Relaxed structures from a DFT study of the Al-terminated θ-CuAl2(110) / 3.3 Cl atoms per nm² / Al2-terminated θ-CuAl2(110) junction

They can include metastable forms and reference structures, such as a clean host or a free molecule. Learned potentials proposed many of the starting structures, and made any amorphous part.

One of the parted halves (Al30Cu18), relaxed in r2SCAN with the first 27 atoms held:
48
Lattice="8.357 0 0 -4.0471 7.3117 0 0 0 39" pbc="T T F"
Cu 3.791 1.081 25.798
Cu 1.724 2.3 25.798
Cu -0.343 3.519 25.798
Cu -2.411 4.737 25.798
Cu 3.879 5.956 25.798
Cu 1.812 7.174 25.798
Al 5.902 2.3 26.568
Al 1.768 4.737 26.568
Al -2.367 7.174 26.568
Al 0.299 2.246 27.92
Al 3.149 2.354 27.92
Al 4.521 4.683 27.92
Al -0.986 4.792 27.92
Al 0.387 7.12 27.92
Al 3.236 7.229 27.92
Al 5.902 2.3 29.271
Al 1.768 4.737 29.271
Al -2.367 7.174 29.271
Cu 3.791 1.081 30.042
Cu 1.724 2.3 30.042
Cu -0.343 3.519 30.042
Cu -2.411 4.737 30.042
Cu 3.879 5.956 30.042
Cu 1.812 7.174 30.042
Al -0.387 1.081 30.812
Al 3.835 3.519 30.812
Al -0.3 5.956 30.812
Al 5.899 2.295 21.115
Al 1.766 4.732 21.115
Al -2.37 7.169 21.116
Cu 3.788 1.076 21.599
Cu 1.72 2.294 21.6
Cu -0.346 3.514 21.6
Cu -2.415 4.731 21.602
Cu 3.876 5.95 21.602
Cu 1.808 7.169 21.6
Al -0.391 1.077 22.295
Al 3.832 3.513 22.295
Al -0.302 5.951 22.296
Al 2.375 1.042 23.711
Al 5.202 1.114 23.71
Al -1.76 3.48 23.712
Al 1.069 3.551 23.71
Al 2.463 5.917 23.711
Al -3.066 5.99 23.711
Al -0.387 1.081 25.038
Al 3.835 3.518 25.039
Al -0.299 5.955 25.038

One of the parted halves (Al38ClCu19), relaxed in r2SCAN with the first 21 atoms held:
58
Lattice="8.357 0 0 -4.0471 7.3117 0 0 0 39" pbc="T T F"
Al 3.536 1.273 6.5
Al -0.599 3.71 6.5
Al 3.624 6.147 6.5
Cu 1.425 0.054 7.27
Cu -0.642 1.273 7.27
Cu 5.647 2.492 7.27
Cu 3.58 3.71 7.27
Cu 1.512 4.929 7.27
Cu -0.555 6.147 7.27
Al 5.603 0.054 8.041
Al 1.469 2.492 8.041
Al -2.666 4.929 8.041
Al 0 0 9.392
Al 2.85 0.109 9.392
Al 4.222 2.437 9.392
Al -1.285 2.546 9.392
Al 0.088 4.874 9.392
Al 2.937 4.983 9.392
Al 5.603 0.054 10.744
Al 1.469 2.492 10.744
Al -2.666 4.929 10.744
Cu 1.429 0.062 11.523
Cu -0.637 1.295 11.512
Cu 5.658 2.507 11.508
Cu 3.58 3.716 11.527
Cu 1.498 4.913 11.525
Cu -0.565 6.127 11.51
Al 3.554 1.271 12.108
Al 3.619 6.158 12.111
Al -0.606 3.703 12.284
Al -1.988 6.121 13.647
Al 0.897 6.24 13.603
Al 6.28 1.296 13.667
Al 0.753 1.352 13.651
Al 2.186 3.706 13.685
Al 4.983 3.762 13.664
Al 3.533 1.342 14.712
Al 3.618 6.233 14.724
Al -0.595 3.777 14.913
Cu -0.498 6.26 15.679
Cu 1.407 0.098 15.787
Cu 5.542 2.556 15.842
Cu 1.614 4.991 15.754
Cu 7.634 1.278 15.856
Al 1.34 2.546 16.38
Al -2.48 4.997 16.414
Al 5.56 0.051 16.626
Al 3.593 3.787 16.617
Cu 3.33 1.136 17.107
Cu 3.841 6.27 17.137
Al -0.979 3.024 17.731
Al -0.354 5.6 18.1
Al 1.221 0.464 18.415
Al 2.121 5.149 18.539
Al 5.063 2.05 18.578
Al 7.043 0.445 18.919
Al 2.568 2.66 19.04
Cl -1.654 6.291 19.874

One of the parted halves (Al30ClCu18), relaxed in r2SCAN with the first 27 atoms held:
49
Lattice="8.357 0 0 -4.0471 7.3117 0 0 0 39" pbc="T T F"
Cu 3.791 1.081 25.798
Cu 1.724 2.3 25.798
Cu -0.343 3.519 25.798
Cu -2.411 4.737 25.798
Cu 3.879 5.956 25.798
Cu 1.812 7.174 25.798
Al 5.902 2.3 26.568
Al 1.768 4.737 26.568
Al -2.367 7.174 26.568
Al 0.299 2.246 27.92
Al 3.149 2.354 27.92
Al 4.521 4.683 27.92
Al -0.986 4.792 27.92
Al 0.387 7.12 27.92
Al 3.236 7.229 27.92
Al 5.902 2.3 29.271
Al 1.768 4.737 29.271
Al -2.367 7.174 29.271
Cu 3.791 1.081 30.042
Cu 1.724 2.3 30.042
Cu -0.343 3.519 30.042
Cu -2.411 4.737 30.042
Cu 3.879 5.956 30.042
Cu 1.812 7.174 30.042
Al -0.387 1.081 30.812
Al 3.835 3.519 30.812
Al -0.3 5.956 30.812
Cl 1.769 4.738 18.546
Al 1.768 4.738 20.672
Al 5.896 2.305 21.124
Al -2.36 7.171 21.124
Cu 3.792 1.082 21.604
Cu 1.717 2.307 21.603
Cu -0.334 3.516 21.603
Cu -2.41 4.738 21.604
Cu 3.87 5.96 21.603
Cu 1.82 7.168 21.603
Al 3.763 3.562 22.197
Al -0.226 5.913 22.197
Al -0.387 1.082 22.284
Al 2.379 1.047 23.711
Al 5.204 1.117 23.711
Al -1.757 3.484 23.711
Al 1.073 3.559 23.7
Al 2.463 5.916 23.699
Al -3.064 5.991 23.711
Al -0.387 1.081 25.044
Al 3.823 3.526 25.007
Al -0.288 5.949 25.007

One of the parted halves (Al37ClCu19), relaxed in r2SCAN with the first 21 atoms held:
57
Lattice="8.357 0 0 -4.0471 7.3117 0 0 0 39" pbc="T T F"
Al 3.536 1.273 6.5
Al -0.599 3.71 6.5
Al 3.624 6.147 6.5
Cu 1.425 0.054 7.27
Cu -0.642 1.273 7.27
Cu 5.647 2.492 7.27
Cu 3.58 3.71 7.27
Cu 1.512 4.929 7.27
Cu -0.555 6.147 7.27
Al 5.603 0.054 8.041
Al 1.469 2.492 8.041
Al -2.666 4.929 8.041
Al 0 0 9.392
Al 2.85 0.109 9.392
Al 4.222 2.437 9.392
Al -1.285 2.546 9.392
Al 0.088 4.874 9.392
Al 2.937 4.983 9.392
Al 5.603 0.054 10.744
Al 1.469 2.492 10.744
Al -2.666 4.929 10.744
Cu 1.421 0.054 11.531
Cu -0.636 1.288 11.51
Cu 5.665 2.498 11.504
Cu 3.579 3.705 11.513
Cu 1.498 4.926 11.5
Cu -0.567 6.132 11.513
Al 3.546 1.267 12.146
Al 3.614 6.146 12.152
Al -0.597 3.714 12.312
Al 6.248 1.225 13.623
Al 2.161 3.649 13.609
Al 4.991 3.764 13.618
Al 0.868 6.191 13.631
Al 0.75 1.318 13.661
Al -1.952 6.112 13.674
Al 3.478 1.204 14.762
Al 3.66 6.156 14.779
Al -0.662 3.736 14.994
Cu 7.653 1.243 15.735
Cu 5.542 2.494 15.712
Cu 1.529 4.9 15.651
Cu 1.432 0.038 15.854
Cu -0.526 6.151 15.877
Al 3.533 3.686 16.232
Al 5.589 0.048 16.566
Al 1.21 2.529 16.607
Al -2.5 4.879 16.663
Cu 3.407 1.189 17.182
Cu 3.763 6.304 17.25
Al 1.763 4.946 18.101
Al -0.736 1.358 18.274
Al 5.295 2.435 18.287
Al 1.516 0.106 18.492
Al 2.565 2.601 19.042
Al 4.374 4.726 19
Cl -2.662 5.945 20.432

One of the parted halves (Al31ClCu18), relaxed in r2SCAN with the first 27 atoms held:
50
Lattice="8.357 0 0 -4.0471 7.3117 0 0 0 39" pbc="T T F"
Cu 3.791 1.081 25.798
Cu 1.724 2.3 25.798
Cu -0.343 3.519 25.798
Cu -2.411 4.737 25.798
Cu 3.879 5.956 25.798
Cu 1.812 7.174 25.798
Al 5.902 2.3 26.568
Al 1.768 4.737 26.568
Al -2.367 7.174 26.568
Al 0.299 2.246 27.92
Al 3.149 2.354 27.92
Al 4.521 4.683 27.92
Al -0.986 4.792 27.92
Al 0.387 7.12 27.92
Al 3.236 7.229 27.92
Al 5.902 2.3 29.271
Al 1.768 4.737 29.271
Al -2.367 7.174 29.271
Cu 3.791 1.081 30.042
Cu 1.724 2.3 30.042
Cu -0.343 3.519 30.042
Cu -2.411 4.737 30.042
Cu 3.879 5.956 30.042
Cu 1.812 7.174 30.042
Al -0.387 1.081 30.812
Al 3.835 3.519 30.812
Al -0.3 5.956 30.812
Cl -0.394 1.079 17.959
Al -0.391 1.076 20.068
Al 5.84 2.337 21.131
Al 1.767 4.737 21.105
Al -2.305 7.138 21.131
Cu 1.666 2.245 21.526
Cu -0.365 3.442 21.526
Cu 3.899 6.032 21.526
Cu 1.868 7.23 21.527
Cu 3.791 1.081 21.633
Cu -2.411 4.737 21.633
Al 3.792 3.543 22.281
Al -0.258 5.931 22.281
Al -0.387 1.082 22.671
Al 2.372 1.055 23.71
Al 5.21 1.108 23.71
Al -1.747 3.482 23.71
Al 1.074 3.561 23.675
Al 2.461 5.913 23.676
Al -3.075 5.992 23.71
Al 3.84 3.515 25.008
Al -0.305 5.959 25.008
Al -0.387 1.081 25.228
